Relaxed structures from a DFT study of these cases:
- tetrakis(dimethylamido)hafnium adsorbed on a full inhibitor layer of trimethoxy(propyl)silane (bound by Si(nPr)(OMe)3 + H* → SiC5H13O2* + CH4O; 2.0 per nm²) on amorphous TiO2 with 4.1 OH per nm²
- the reaction O-H* + Hf(NMe2)4 → O-Hf(NMe2)3* + HNMe2 (Hf(NMe2)4 = tetrakis(dimethylamido)hafnium) at a full inhibitor layer of trimethoxy(propyl)silane (bound by Si(nPr)(OMe)3 + H* → SiC5H13O2* + CH4O; 2.0 per nm²) on amorphous TiO2 with 4.1 OH per nm²
- the reaction O-[C5H13O2Si]* + Hf(NMe2)4 → O-Hf(NMe2)3* + [C5H13O2Si]NMe2 (Hf(NMe2)4 = tetrakis(dimethylamido)hafnium) at a full inhibitor layer of trimethoxy(propyl)silane (bound by Si(nPr)(OMe)3 + H* → SiC5H13O2* + CH4O; 2.0 per nm²) on amorphous TiO2 with 4.1 OH per nm²
- tetrakis(dimethylamido)hafnium adsorbed on a full inhibitor layer of trimethoxy(propyl)silane (bound by Si(nPr)(OMe)3 + H* → SiC5H13O2* + CH4O; 2.0 per nm²), less one molecule per cell, on amorphous TiO2 with 4.1 OH per nm²
- the reaction O-H* + Hf(NMe2)4 → O-Hf(NMe2)3* + HNMe2 (Hf(NMe2)4 = tetrakis(dimethylamido)hafnium) at a full inhibitor layer of trimethoxy(propyl)silane (bound by Si(nPr)(OMe)3 + H* → SiC5H13O2* + CH4O; 2.0 per nm²), less one molecule per cell, on amorphous TiO2 with 4.1 OH per nm²
- the reaction O-[C5H13O2Si]* + Hf(NMe2)4 → O-Hf(NMe2)3* + [C5H13O2Si]NMe2* (Hf(NMe2)4 = tetrakis(dimethylamido)hafnium) at a full inhibitor layer of trimethoxy(propyl)silane (bound by Si(nPr)(OMe)3 + H* → SiC5H13O2* + CH4O; 2.0 per nm²), less one molecule per cell, on amorphous TiO2 with 4.1 OH per nm²

They can include metastable forms and reference structures, such as a clean host or a free molecule. Learned potentials proposed many of the starting structures, and made any amorphous part.

A slab (C23H66HfN4O81Si3Ti36), relaxed in r2SCAN+rVV10 with the first 47 atoms held:
214
Lattice="13 0 0 -6.5 11.2583 0 0 0 32.5" pbc="T T F"
O 7.145 3.862 6
O -3.152 5.491 6.403
O 4.19 3.112 6.476
O 3.922 0.177 6.751
Ti 8.773 4.061 6.781
O -2.293 8.465 6.923
O 9.6 2.466 7.042
Ti 5.65 3.967 7.07
Ti -2.344 6.75 7.476
Ti 3.905 1.723 7.724
O 5.365 5.664 7.66
Ti -2.189 10.043 7.885
O -0.652 6.258 7.987
Ti 9.406 1.253 8.396
O 8.118 4.448 8.43
O 4.618 8.38 8.356
O 4.009 11.092 8.418
O 5.609 2.754 8.466
O 7.615 0.843 8.588
O 2.293 1.978 8.579
O -0.467 9.516 8.633
O -3.709 9.711 8.83
Ti 5.281 6.845 9.042
O 4.681 0.531 9.054
O -3.212 6.684 9.059
O 7.301 7.459 9.077
O 1.489 4.777 9.332
O 6.505 10.214 9.358
Ti 4.756 9.804 9.48
Ti 6.247 1.338 9.596
Ti 8.244 5.801 9.605
Ti 0.101 5.889 9.558
Ti -5.105 9.102 9.731
O 9.809 2.031 9.945
O 3.756 6.204 9.909
Ti 1.299 1.832 10.098
Ti 0.307 9.35 10.187
O 2.165 9.78 10.227
O -0.526 1.768 10.281
O 6.402 5.481 10.282
O 0.693 7.411 10.531
Ti 2.87 4.807 10.566
O -1.097 5.112 10.661
O 4.293 3.589 10.766
O 5.373 8.192 10.752
O -0.17 11.157 10.923
O 1.778 0.325 10.963
O 6.791 2.558 11.044
Ti 10.974 1.432 11.208
O 8.89 5.037 11.153
O 1.837 3.071 11.332
O -1.376 8.981 11.278
O 4.421 10.702 11.338
Ti 5.832 4.222 11.425
O -4.34 8.802 11.409
Ti -2.464 4.954 11.824
Ti 2.628 10.199 11.964
O 8.777 0.751 12.109
O 10.696 3.079 12.121
O 1.992 5.508 12.106
Ti 1.525 7.29 12.291
Ti 5.089 7.469 12.349
Ti -2.81 8.599 12.332
O 3.125 8.074 12.353
O 0.922 9.351 12.435
O 4.787 5.568 12.48
O -2.46 6.77 12.529
Ti -0.722 10.46 12.631
Ti 2.098 0.005 12.703
Ti 7.452 1.905 12.749
O -2.692 10.626 12.762
O 6.88 7.07 12.903
O 11.806 1.211 13.117
Ti 1.879 3.331 13.179
O 6.408 3.772 13.25
O -5.796 10.262 13.344
O 6.315 0.714 13.507
O 1.977 1.562 13.573
O 5.328 8.803 13.661
O 0.246 3.747 13.834
O -2.267 4.742 13.787
Ti 5.289 10.74 13.802
Ti -1.449 3.033 13.872
H 0.234 5.903 13.931
O 0.494 6.84 13.88
Ti 7.283 8.367 14.029
O -1.198 9.122 13.982
O 3.39 10.415 13.96
O 3.344 3.824 14.138
O -3.808 8.205 14.059
O 8.435 2.502 14.17
Ti 4.881 4.744 14.254
Ti -3.002 6.441 14.388
O 8.46 5.604 14.899
O 4.395 6.372 14.973
Ti 7.677 3.992 15.109
H 8.604 1.035 15.183
Ti -0.411 8.16 15.231
O 1.382 8.873 15.215
O -1.694 6.826 15.536
O 5.705 11.146 15.501
O 11.11 2.599 15.562
Ti 2.707 9.912 15.64
H 0.767 2.511 15.701
O 5.98 4.264 15.683
O 6.778 7.885 15.728
O -4.874 10.431 15.928
O 8.897 0.593 16.023
H 3.098 1.881 16.08
H -2.835 10.216 16.057
Ti 5.096 7.475 16.211
H 6.319 0.611 16.289
O 4.035 8.965 16.367
Si 0.477 0.196 16.502
C 1.004 1.964 16.611
H 2.486 4.294 16.563
C -3.729 9.963 16.627
Ti 9.796 2.169 16.741
O 8.527 3.422 16.658
H -3.786 8.877 16.72
C 2.49 2.161 16.947
O -0.665 8.932 16.907
H 4.897 0.371 17.244
C 5.988 0.464 17.324
H 8.114 6.567 17.341
H 0.38 2.422 17.389
C 2.788 3.6 17.352
H -1.57 4.251 17.445
H 5.992 2.587 17.616
H 3.85 3.761 17.555
H -3.662 10.402 17.629
H 0.018 4.952 17.741
H 2.792 1.495 17.764
H 2.016 7.741 17.85
O 1.714 9.814 17.786
H 9.296 5.425 17.915
O 5.144 6.742 17.875
Si 0.032 10.036 17.859
H 7.004 9.054 18.003
O 6.577 11.097 18.044
C 6.299 1.7 18.176
C -0.973 4.775 18.191
H 7.38 1.808 18.311
H 2.227 3.861 18.254
C 8.522 6.117 18.252
O 10.44 1.931 18.353
H 7.199 4.421 18.37
H -1.427 5.764 18.352
H -3.024 7.683 18.549
C 2.187 8.623 18.472
H 3.257 8.727 18.637
C 6.48 9.802 18.605
H 5.435 9.495 18.692
C 7.428 5.312 18.964
C -3.83 7.197 19.104
Si 5.813 6.153 19.235
H 1.291 2.07 19.344
H 4.532 1.585 19.426
N -0.871 4.022 19.421
H -4.541 7.968 19.41
H 1.66 8.51 19.418
O -0.268 9.736 19.438
H -2.345 10.002 19.418
H 3.875 11.077 19.442
C 5.614 1.71 19.536
H 2.95 5.793 19.495
H 6.92 9.821 19.604
H 8.42 1.024 19.896
H 7.796 4.933 19.926
O 4.836 5.037 19.932
H 5.777 2.662 20.043
H 0.897 5.033 19.988
H -3.392 6.775 20.013
H 1.835 0.569 20.103
C -1.538 9.628 20.057
H 5.978 0.906 20.179
Hf 11.389 2.257 20.171
C 1.393 1.56 20.301
C 3.519 5.367 20.328
O 5.89 7.452 20.255
H -1.742 8.584 20.295
N 10.236 0.102 20.412
C -0.096 4.785 20.386
H 1.736 10.605 20.446
C 8.784 0.279 20.599
H -0.59 5.738 20.636
H 3.021 4.454 20.655
H 2.121 2.122 20.909
H 10.082 4.926 20.855
N 0.115 1.464 20.97
H -1.533 10.213 20.979
H 3.738 9.327 21.056
H 5.308 10.155 21.114
H 3.519 6.088 21.155
H 0.045 4.226 21.317
C 4.24 10.277 21.27
H 8.596 0.636 21.61
H 7.482 7.165 21.564
C 6.393 7.282 21.57
N 10.294 3.032 21.718
C 9.86 4.412 21.789
H 8.776 4.481 21.968
H 5.953 6.407 22.061
H 6.143 8.17 22.154
C 0.288 0.912 22.294
H 4.061 10.532 22.315
H -5.795 11.148 22.265
H -2.644 4.954 22.61
H 12.345 0.866 22.84
H 10.286 1.31 22.935
H 0.985 1.519 22.894
C 9.987 2.359 22.96
H 8.908 2.388 23.182
H 10.503 2.826 23.813

A slab (C21H59HfN3O81Si3Ti36), relaxed in r2SCAN+rVV10 with the first 47 atoms held:
204
Lattice="13 0 0 -6.5 11.2583 0 0 0 32.5" pbc="T T F"
O 7.145 3.862 6
O -3.152 5.491 6.403
O 4.19 3.112 6.476
O 3.922 0.177 6.751
Ti 8.773 4.061 6.781
O -2.293 8.465 6.923
O 9.6 2.466 7.042
Ti 5.65 3.967 7.07
Ti -2.344 6.75 7.476
Ti 3.905 1.723 7.724
O 5.365 5.664 7.66
Ti -2.189 10.043 7.885
O -0.652 6.258 7.987
Ti 9.406 1.253 8.396
O 8.118 4.448 8.43
O 4.618 8.38 8.356
O 4.009 11.092 8.418
O 5.609 2.754 8.466
O 7.615 0.843 8.588
O 2.293 1.978 8.579
O -0.467 9.516 8.633
O -3.709 9.711 8.83
Ti 5.281 6.845 9.042
O 4.681 0.531 9.054
O -3.212 6.684 9.059
O 7.301 7.459 9.077
O 1.489 4.777 9.332
O 6.505 10.214 9.358
Ti 4.756 9.804 9.48
Ti 6.247 1.338 9.596
Ti 8.244 5.801 9.605
Ti 0.101 5.889 9.558
Ti -5.105 9.102 9.731
O 9.809 2.031 9.945
O 3.756 6.204 9.909
Ti 1.299 1.832 10.098
Ti 0.307 9.35 10.187
O 2.165 9.78 10.227
O -0.526 1.768 10.281
O 6.402 5.481 10.282
O 0.693 7.411 10.531
Ti 2.87 4.807 10.566
O -1.097 5.112 10.661
O 4.293 3.589 10.766
O 5.373 8.192 10.752
O -0.17 11.157 10.923
O 1.778 0.325 10.963
O 6.796 2.56 11.065
Ti 10.974 1.424 11.208
O 8.879 5.038 11.156
O 1.828 3.069 11.339
O -1.359 8.988 11.306
O 4.428 10.691 11.335
Ti 5.825 4.224 11.429
O -4.338 8.816 11.406
Ti -2.468 4.961 11.818
Ti 2.641 10.168 11.969
O 8.826 0.759 12.119
O 10.682 3.081 12.107
O 1.976 5.515 12.093
Ti 1.514 7.282 12.286
Ti 5.077 7.47 12.342
O 3.118 8.082 12.322
Ti -2.821 8.609 12.334
O 4.736 5.572 12.436
O 0.929 9.357 12.439
O -2.471 6.785 12.505
Ti -0.712 10.459 12.647
Ti 7.528 1.911 12.735
Ti -4.412 11.234 12.702
O -2.678 10.628 12.777
O 6.86 7.039 12.922
O 11.799 1.205 13.101
Ti 1.829 3.287 13.196
O 6.348 3.8 13.284
O -5.803 10.238 13.333
O 6.447 0.685 13.547
O 1.951 1.523 13.586
O 5.331 8.793 13.637
O -2.261 4.765 13.765
O 0.413 6.798 13.816
Ti 5.272 10.719 13.776
Ti -1.498 3.014 13.858
O 0.213 3.711 13.875
H 0.162 5.859 13.864
O 3.398 10.365 13.947
O -3.818 8.21 14.044
O -1.146 9.164 14.037
O 8.457 2.624 14.143
Ti 7.25 8.334 14.064
O 3.267 3.814 14.159
Ti 4.748 4.828 14.223
Ti -3.002 6.453 14.37
O 8.47 5.642 14.923
O 4.198 6.456 14.869
H 7.809 0.54 14.988
Ti 7.523 4.116 15.003
Ti -0.378 8.11 15.227
O 1.47 8.685 15.159
O 10.904 2.547 15.475
O -1.709 6.84 15.529
O 5.659 11.053 15.491
Ti 2.687 9.801 15.631
O 8.406 0.395 15.749
H 0.672 2.314 15.732
O 5.873 4.535 15.655
O 6.689 7.785 15.721
O -4.906 10.281 15.893
H -2.889 9.949 16.112
Ti 5.002 7.37 16.222
H 3.007 1.739 16.281
Ti 9.327 2.036 16.263
H 6.02 0.492 16.444
O 4.04 8.904 16.402
Si 0.425 0.007 16.521
H 2.312 4.155 16.549
O 8.194 3.371 16.562
C 0.882 1.789 16.663
C -3.816 9.767 16.655
H -3.94 8.689 16.786
O -0.498 8.839 16.925
C 2.331 2.056 17.083
H -1.704 4.483 17.07
H 0.196 2.225 17.404
C 2.56 3.525 17.408
H 4.728 0.041 17.495
C 5.796 0.289 17.496
H 7.935 6.434 17.497
H -0.109 5.05 17.573
H -3.763 10.236 17.643
H 3.593 3.732 17.693
O 1.81 9.924 17.703
H 5.633 2.412 17.778
O 9.909 1.618 17.899
C -1.159 4.955 17.889
O 4.973 6.59 17.864
Si 0.135 9.946 17.916
H 2.584 1.45 17.962
H 9.06 5.206 18.002
H -1.557 5.969 18.017
H 6.994 8.775 17.999
O 6.575 10.819 18.036
H 1.914 3.829 18.236
C 5.99 1.548 18.349
H 6.926 4.24 18.345
C 8.301 5.897 18.379
H 7.053 1.739 18.531
C 6.494 9.53 18.611
H 3.571 10.44 18.645
H 5.454 9.24 18.748
H -3.258 7.446 18.83
H 3.085 8.734 18.84
C 2.733 9.765 18.811
C 7.16 5.083 19.004
N -1.273 4.179 19.107
Si 5.566 5.973 19.249
C 8.965 6.873 19.34
H 4.178 1.257 19.495
Hf 10.728 2.478 19.51
H 2.673 5.727 19.471
O -0.013 9.531 19.489
H 6.973 9.556 19.592
H -2.096 9.711 19.619
C 5.234 1.484 19.67
H 2.228 10.008 19.743
H 0.81 2.225 19.769
H 8.249 7.583 19.761
H 7.491 4.633 19.947
O 4.527 4.887 19.904
H 0.488 4.961 19.968
H -1.424 8.112 20
C -1.254 9.187 20.085
H 1.003 0.518 20.169
H 5.275 2.441 20.191
C -0.57 4.8 20.213
H -3.565 6.337 20.171
H 5.636 0.709 20.327
C 3.22 5.264 20.299
O 5.652 7.264 20.274
H 8.303 1.064 20.42
N 12.067 1.307 20.499
C 0.507 1.45 20.476
H -1.002 5.779 20.471
H 2.686 4.365 20.61
N 9.333 2.828 20.942
H -0.607 4.169 21.109
H 3.244 5.97 21.136
H -1.218 9.463 21.14
C 8.312 1.835 21.2
H 7.312 2.285 21.216
H 5.555 10.552 21.153
H 10.559 0.187 21.449
C 11.649 0.279 21.427
H 0.899 1.724 21.47
C 6.053 7.092 21.622
H 10.095 4.611 21.747
H 7.104 6.79 21.69
C 9.334 3.857 21.955
H 8.363 4.373 22.009
H 5.444 6.336 22.13
H 5.932 8.045 22.139
H 8.464 1.33 22.168
H 11.981 0.497 22.455
H 9.533 3.441 22.955

A slab (C15H42O81Si3Ti36), relaxed in r2SCAN+rVV10 with the first 47 atoms held:
177
Lattice="13 0 0 -6.5 11.2583 0 0 0 30" pbc="T T F"
O 7.145 3.862 6
O -3.152 5.491 6.403
O 4.19 3.112 6.476
O 3.922 0.177 6.751
Ti 8.773 4.061 6.781
O -2.293 8.465 6.923
O 9.6 2.466 7.042
Ti 5.65 3.967 7.07
Ti -2.344 6.75 7.475
Ti 3.905 1.723 7.724
O 5.365 5.664 7.66
Ti -2.189 10.043 7.885
O -0.652 6.258 7.987
Ti 9.406 1.253 8.396
O 8.118 4.448 8.43
O 4.618 8.38 8.356
O 4.009 11.092 8.418
O 5.609 2.754 8.466
O 7.615 0.843 8.588
O 2.293 1.978 8.579
O -0.467 9.516 8.633
O -3.709 9.711 8.83
Ti 5.281 6.845 9.042
O 4.681 0.531 9.054
O -3.212 6.684 9.059
O 7.301 7.459 9.077
O 1.489 4.777 9.332
O 6.505 10.214 9.357
Ti 4.756 9.804 9.48
Ti 6.247 1.338 9.596
Ti 8.244 5.801 9.605
Ti 0.101 5.889 9.558
Ti -5.105 9.102 9.731
O 9.809 2.031 9.945
O 3.756 6.204 9.909
Ti 1.299 1.832 10.098
Ti 0.307 9.35 10.187
O 2.165 9.78 10.227
O -0.526 1.768 10.281
O 6.402 5.481 10.282
O 0.693 7.411 10.531
Ti 2.87 4.807 10.566
O -1.097 5.112 10.661
O 4.293 3.589 10.766
O 5.373 8.192 10.752
O -0.17 11.157 10.923
O 1.778 0.325 10.963
O 6.783 2.579 11.053
Ti 10.99 1.414 11.202
O 8.905 5.043 11.157
O 1.804 3.083 11.345
O -1.378 8.981 11.282
O 4.383 10.712 11.279
Ti 5.804 4.266 11.447
O -4.388 8.733 11.421
Ti -2.448 4.942 11.838
Ti 2.66 10.128 11.961
O 8.774 0.711 12.149
O 10.703 3.047 12.146
O 1.965 5.523 12.102
Ti 1.513 7.301 12.294
Ti -2.844 8.567 12.319
O 4.692 5.6 12.387
Ti 5.081 7.516 12.369
O 3.124 8.139 12.371
O 0.923 9.352 12.418
O -2.428 6.76 12.526
Ti -0.759 10.429 12.612
Ti 2.139 0.074 12.728
Ti 7.458 1.846 12.654
O -2.7 10.591 12.734
O 6.817 7.003 12.943
O 11.907 1.166 13.099
Ti 1.872 3.389 13.217
O 6.349 3.883 13.3
O 6.254 0.754 13.441
O 5.439 8.959 13.526
O 2.136 1.638 13.588
O -5.582 10.313 13.572
O -2.174 4.752 13.783
O 0.452 6.869 13.827
Ti -1.449 2.972 13.877
H 0.172 5.942 13.914
O 0.27 3.651 13.986
Ti 7.338 8.36 13.986
O -1.134 9.196 14.014
Ti 5.346 10.796 14
O 8.39 2.58 14.094
O -3.752 8.173 14.051
O 3.489 10.562 14.138
O 3.26 4.001 14.229
Ti 4.784 4.946 14.211
Ti -2.901 6.429 14.426
O 4.378 6.648 14.747
H 7.11 0.328 14.922
Ti 7.51 4.136 15.018
O 8.566 5.582 14.991
H 4.005 1.493 15.176
O 1.488 8.773 15.225
Ti -0.323 8.242 15.263
O 10.78 2.415 15.379
H -3.893 10.728 15.546
O 7.821 0.298 15.588
O -1.607 6.867 15.553
O 5.913 4.644 15.665
O 6.826 7.972 15.662
O 5.915 11.13 15.665
H 5.004 0.17 15.805
Ti 9.052 1.823 15.775
Ti 2.656 9.979 15.796
C 4.184 0.849 16.039
H 1.664 1.805 16.15
Ti 5.12 7.563 16.165
C 2.929 0.07 16.405
O 4.101 9.021 16.354
O 8.163 3.164 16.512
O 9.742 0.433 16.915
C 1.791 0.988 16.872
H 4.497 1.487 16.868
O -0.603 9.132 16.853
Si 0.16 0.143 17.088
H -3.339 10.597 17.187
H 10.637 0.58 17.294
H -0.348 2.971 17.292
H 4.315 3.862 17.71
H 7.839 5.419 17.665
O 5.061 6.686 17.744
H 2.076 1.471 17.817
O 1.827 9.532 17.83
H 6.357 0.647 17.859
O 6.742 9.969 17.861
O 12.133 1.067 18
H 5.929 3.191 18.018
C -0.783 2.484 18.166
H 7.959 7.07 18.195
Si 0.191 9.569 18.189
H 11.208 2.872 18.311
C 5.011 3.551 18.494
C 7.723 6.058 18.547
C 6.216 0.014 18.741
H 3.422 8.554 18.704
H 5.138 0.033 18.95
H -1.908 7.762 18.908
C 2.788 9.415 18.906
H 3.395 10.318 18.937
H -0.183 2.712 19.049
Si 5.925 6.058 18.99
H 4.566 2.732 19.065
H -4.621 9.806 19.131
H 8.559 3.498 19.178
H -3.262 5.734 19.225
C 7.288 9.885 19.176
O 0.019 8.424 19.345
O 5.279 4.613 19.395
C 8.723 5.612 19.621
H 8.066 0.586 19.705
H 6.885 8.994 19.657
C -1.269 7.994 19.766
H -5.981 10.76 19.778
C 6.993 0.607 19.925
H 2.266 9.275 19.852
H 6.735 1.666 20.017
C 8.532 4.16 20.048
H 3.645 6.816 20.343
O 5.73 6.985 20.324
H -1.147 7.093 20.367
H -1.757 8.759 20.38
H 7.565 4.016 20.535
H 8.649 6.268 20.494
H 9.311 3.842 20.744
C 4.484 7.059 21.003
H 0.505 10.118 21.228
C 0.219 11.172 21.254
H 4.35 8.076 21.378
H -0.845 11.215 21.501
H 4.473 6.363 21.845
H 7.266 0.393 22.068

A slab (C23H66HfN4O81Si3Ti36), relaxed in r2SCAN+rVV10 with the first 47 atoms held:
214
Lattice="13 0 0 -6.5 11.2583 0 0 0 32.5" pbc="T T F"
O 7.145 3.862 6
O -3.152 5.491 6.403
O 4.19 3.112 6.476
O 3.922 0.177 6.751
Ti 8.773 4.061 6.781
O -2.293 8.465 6.923
O 9.6 2.466 7.042
Ti 5.65 3.967 7.07
Ti -2.344 6.75 7.476
Ti 3.905 1.723 7.724
O 5.365 5.664 7.66
Ti -2.189 10.043 7.885
O -0.652 6.258 7.987
Ti 9.406 1.253 8.396
O 8.118 4.448 8.43
O 4.618 8.38 8.356
O 4.009 11.092 8.418
O 5.609 2.754 8.466
O 7.615 0.843 8.588
O 2.293 1.978 8.579
O -0.467 9.516 8.633
O -3.709 9.711 8.83
Ti 5.281 6.845 9.042
O 4.681 0.531 9.054
O -3.212 6.684 9.059
O 7.301 7.459 9.077
O 1.489 4.777 9.332
O 6.505 10.214 9.358
Ti 4.756 9.804 9.48
Ti 6.247 1.338 9.596
Ti 8.244 5.801 9.605
Ti 0.101 5.889 9.558
Ti -5.105 9.102 9.731
O 9.809 2.031 9.945
O 3.756 6.204 9.909
Ti 1.299 1.832 10.098
Ti 0.307 9.35 10.187
O 2.165 9.78 10.227
O -0.526 1.768 10.281
O 6.402 5.481 10.282
O 0.693 7.411 10.531
Ti 2.87 4.807 10.566
O -1.097 5.112 10.661
O 4.293 3.589 10.766
O 5.373 8.192 10.752
O -0.17 11.157 10.923
O 1.778 0.325 10.963
O 6.787 2.583 11.046
Ti 10.99 1.413 11.201
O 8.905 5.042 11.157
O 1.802 3.088 11.339
O -1.371 8.98 11.314
O 4.387 10.712 11.277
Ti 5.805 4.264 11.442
O -4.408 8.724 11.419
Ti -2.446 4.937 11.835
Ti 2.663 10.13 11.956
O 8.784 0.712 12.147
O 10.707 3.044 12.15
O 1.967 5.523 12.107
Ti 1.525 7.308 12.295
Ti -2.873 8.567 12.31
O 4.694 5.612 12.373
Ti 5.092 7.528 12.378
O 3.135 8.148 12.372
O 0.932 9.349 12.419
O -2.427 6.766 12.514
Ti 7.462 1.846 12.644
Ti -0.754 10.417 12.633
Ti 2.142 0.072 12.734
O -2.705 10.564 12.751
O 6.813 7 12.988
O 11.93 1.167 13.1
Ti 1.884 3.4 13.212
O 6.345 3.893 13.294
O 6.258 0.765 13.432
O 5.461 8.975 13.53
O 2.173 1.647 13.57
O -5.555 10.316 13.618
O -2.146 4.76 13.773
O 0.492 6.908 13.849
Ti -1.434 2.977 13.877
H 0.195 5.988 13.946
O 0.289 3.644 13.99
Ti 5.363 10.806 14.009
O 8.389 2.596 14.08
O -3.743 8.181 14.052
Ti 7.327 8.35 14.051
O -1.059 9.288 14.113
O 3.51 10.588 14.146
O 3.263 4.018 14.234
Ti 4.778 4.977 14.195
Ti -2.876 6.439 14.406
O 4.344 6.671 14.719
H 7.128 0.336 14.918
Ti 7.508 4.163 14.986
O 8.591 5.588 14.978
H 4.094 1.662 15.161
Ti -0.27 8.268 15.323
O 1.526 8.811 15.254
O 10.773 2.437 15.369
O -1.572 6.894 15.506
H -3.718 10.833 15.508
O 7.831 0.32 15.594
O 5.922 4.705 15.649
O 6.812 7.94 15.715
O 5.924 11.14 15.684
Ti 9.048 1.851 15.767
Ti 2.698 10.013 15.812
H 5.128 0.404 15.86
C 4.264 1.042 16.043
H 1.662 1.841 16.001
Ti 5.071 7.51 16.204
C 3.035 0.206 16.367
O 4.134 9.042 16.352
O 8.146 3.196 16.489
H 2.535 6.18 16.47
H 1.226 4.994 16.649
C 1.839 1.079 16.769
O 9.759 0.473 16.918
H 4.502 1.71 16.877
Si 0.232 0.212 17.046
H 0.926 6.701 17.004
O -0.56 9.084 16.966
C 1.685 5.896 17.087
H 10.67 0.659 17.241
H -3.359 7.207 17.221
H -3.224 10.761 17.171
H 10.065 4.669 17.332
H 7.72 5.728 17.491
H 2.098 1.64 17.674
H -1.537 5.683 17.696
O 4.804 6.65 17.736
O 12.167 1.198 17.846
H 5.039 4.027 17.798
H 6.256 0.657 17.903
O 1.865 9.567 17.872
O 6.918 10.102 17.926
C -2.53 5.398 18.038
H 6.639 3.37 18.102
C -3.437 6.617 18.139
Si 0.238 9.594 18.271
C 8.092 6.272 18.368
H 7.477 7.181 18.389
N 2.047 5.701 18.472
H 3.753 9.116 18.539
C 5.719 3.69 18.59
H -4.406 9.209 18.717
C 6.23 0.04 18.806
H 0.357 4.468 18.82
H -3.068 7.275 18.932
C 2.843 9.561 18.933
H -2.427 4.892 19.002
C -5.131 9.987 18.97
H 5.177 0.023 19.121
H 2.174 3.136 19.093
H -4.582 10.919 19.148
C -0.732 1.46 19.237
H 5.275 2.873 19.152
C 0.851 5.368 19.225
H 0.125 6.185 19.167
H 3.048 10.584 19.251
H -1.267 2.387 19.448
Hf 3.901 5.792 19.356
H 8.116 0.816 19.506
H 0.309 1.592 19.545
O 5.97 4.797 19.497
O 0.134 8.532 19.512
H 11.828 0.642 19.818
H 3.362 2.049 19.844
Si 7.57 5.236 19.801
H 2.471 8.959 19.759
C 7.098 0.702 19.89
O 8.284 3.765 19.906
H 7.355 9.712 19.895
C 2.698 2.92 20.024
H 6.748 1.723 20.051
H 5.634 8.091 20.145
H -1.784 9.058 20.165
H 1.087 5.182 20.274
H -1.338 7.345 20.309
C -0.961 8.368 20.388
H 9.756 2.486 20.489
N 3.414 4.081 20.476
H -4.383 7.759 20.531
H 1.955 2.584 20.769
C 9.212 3.346 20.882
N 3.941 7.106 20.908
C 4.931 8.156 20.981
H 4.475 9.161 20.953
H 9.934 4.132 21.133
H 1.041 10.245 21.169
C 0.616 11.248 21.236
N 7.648 6.064 21.287
H -0.635 8.542 21.417
C 8.354 7.311 21.486
H 4.94 3.053 21.554
H -0.397 11.153 21.638
C 4.116 3.781 21.701
H 8.702 3.039 21.802
H 2.288 6.355 21.948
H 2.399 8.126 21.946
H 5.51 8.094 21.914
H 7.704 0.554 21.964
C 2.985 7.193 21.988
H 7.737 8.031 22.039
H 4.546 4.687 22.13
H -3.721 7.161 22.061
H 6.791 4.467 22.345
H 3.442 3.338 22.452
C 7.241 5.442 22.531
H 3.487 7.172 22.968
H 6.497 6.059 23.054
H 8.096 5.304 23.207
